Relaxed crystal structures

LiLaC4 (C2), relaxed in r2SCAN:
{"group": "C2", "cell": {"a": 6.939, "b": 4.902, "c": 6.213, "beta": 107.04}, "sites": [["La", "2a", 0, 0.177, 0], ["Li", "2b", 0, 0.6025, 0.5], ["C", "4c", 0.3054, 0.113, 0.7873], ["C", "4c", 0.2313, 0.3424, 0.7232]]}

LiLaC4 (P4/mmm), relaxed in r2SCAN:
{"group": "P4/mmm", "cell": {"a": 4.031, "c": 6.313}, "sites": [["La", "1a", 0, 0, 0], ["Li", "1d", 0.5, 0.5, 0.5], ["C", "2g", 0, 0, 0.4011], ["C", "2h", 0.5, 0.5, 0.0998]]}

B2C (P4/mmm), relaxed in r2SCAN:
{"group": "P4/mmm", "cell": {"a": 4.1, "c": 3.623}, "sites": [["B", "4o", 0.2021, 0.5, 0.5], ["C", "2h", 0.5, 0.5, 0.2018]]}

BeSiC (Cmcm), relaxed in r2SCAN:
{"group": "Cmcm", "cell": {"a": 2.945, "b": 11.675, "c": 3.506}, "sites": [["Si", "4c", 0, 0.0638, 0.25], ["C", "4c", 0, 0.6647, 0.25], ["Be", "4c", 0, 0.2678, 0.25]]}
